Relaxed structures: I4/mmm NbPd3(112) on P3221 SiO2(10-10)

1 cell of NbPd3(112) on 1 of SiO2(10-10), with [11-1] along [1-210]; the film is strained by +0.4% and −2.3% in the plane and +0.9% along its normal. The learned potential PET-MAD placed the film on the substrate, for up to three pairs of terminations. DFT then relaxed up to 6 Å on each side of the interface, with the rest of the substrate held and the rest of the film rigid, and the same atoms of each slab alone.

The interface (6 Nb, 30 O, 18 Pd and 15 Si atoms), relaxed in r2SCAN+rVV10:
69
Lattice="4.874 0 0 0 5.3827 0 0 0 48" pbc="T T F"
O 4.473 4.505 6.876
Si 4.843 3.753 8.127
O 4.135 2.419 8.669
O 1.075 4.196 9.223
O 2.128 1.178 9.813
Si 3.595 1.794 10.059
Si 1.16 5.38 10.335
O 4.555 0.599 10.565
O 3.562 2.972 11.161
O 1.696 4.76 11.718
Si 2.619 3.579 12.321
O 1.676 2.396 12.886
O 3.544 4.193 13.486
O 4.529 1.19 14.055
Si 1.132 1.794 14.28
Si 3.569 0 14.581
O 2.092 0.604 14.806
O 1.107 2.984 15.375
O 4.112 4.779 15.973
Si 0.173 3.588 16.541
O 4.112 2.398 17.109
O 1.107 4.193 17.707
O 2.092 1.19 18.276
Si 3.569 1.794 18.502
Si 1.132 0 18.802
O 4.529 0.604 19.027
O 3.544 2.984 19.596
O 1.675 4.779 20.194
Si 2.61 3.588 20.762
O 1.675 2.398 21.33
O 3.544 4.193 21.928
O 4.529 1.19 22.497
Si 1.132 1.794 22.723
Si 3.57 0.003 23.019
O 2.091 0.601 23.244
O 1.098 2.973 23.834
O 4.127 4.796 24.415
Si 0.104 3.539 24.973
O 3.921 2.348 25.33
O 0.971 4.015 26.259
O 1.872 1.077 26.596
Si 3.361 1.689 26.684
O 4.297 0.486 27.216
Si 0.961 5.278 27.318
O 3.453 2.893 27.797
Nb 3.492 3.327 29.613
Pd 1.094 4.625 29.598
Pd 3.481 0.56 29.695
Pd 1.093 1.933 29.765
Nb 1.995 0.68 31.916
Pd 4.373 2.036 31.949
Pd 1.941 3.397 31.946
Pd 4.432 4.724 31.979
Pd 0.395 0.7 34.242
Pd 2.826 2.036 34.214
Nb 0.394 3.386 34.228
Pd 2.831 4.727 34.227
Nb 3.718 0.689 36.499
Pd 1.281 2.035 36.499
Pd 3.718 3.381 36.499
Pd 1.281 4.726 36.499
Pd 2.183 0.689 38.776
Pd 4.601 2.036 38.761
Pd 4.6 4.725 38.762
Nb 2.146 3.38 38.86
Nb 0.633 0.691 40.883
Pd 3.014 2.044 41.04
Pd 3.015 4.724 41.044
Pd 0.605 3.381 41.128

The strained slab of I4/mmm NbPd3(112) alone (6 Nb and 18 Pd atoms), relaxed in r2SCAN+rVV10:
24
Lattice="4.874 0 0 0 5.3827 0 0 0 25.6" pbc="T T F"
Pd 3.556 0.717 7.019
Pd 1.163 2.048 7.116
Pd 1.163 4.769 7.117
Nb 3.567 3.408 7.276
Nb 2.035 0.718 9.273
Pd 4.437 2.057 9.401
Pd 1.995 3.409 9.389
Pd 4.437 4.76 9.402
Pd 0.465 0.718 11.665
Pd 2.889 2.059 11.658
Nb 0.45 3.409 11.69
Pd 2.889 4.759 11.658
Nb 3.79 0.718 13.932
Pd 1.353 2.063 13.932
Pd 3.79 3.409 13.932
Pd 1.353 4.754 13.932
Pd 2.254 0.717 16.209
Pd 4.673 2.064 16.194
Pd 4.672 4.754 16.195
Nb 2.218 3.408 16.293
Nb 0.705 0.719 18.316
Pd 3.086 2.072 18.473
Pd 3.087 4.753 18.477
Pd 0.677 3.41 18.561
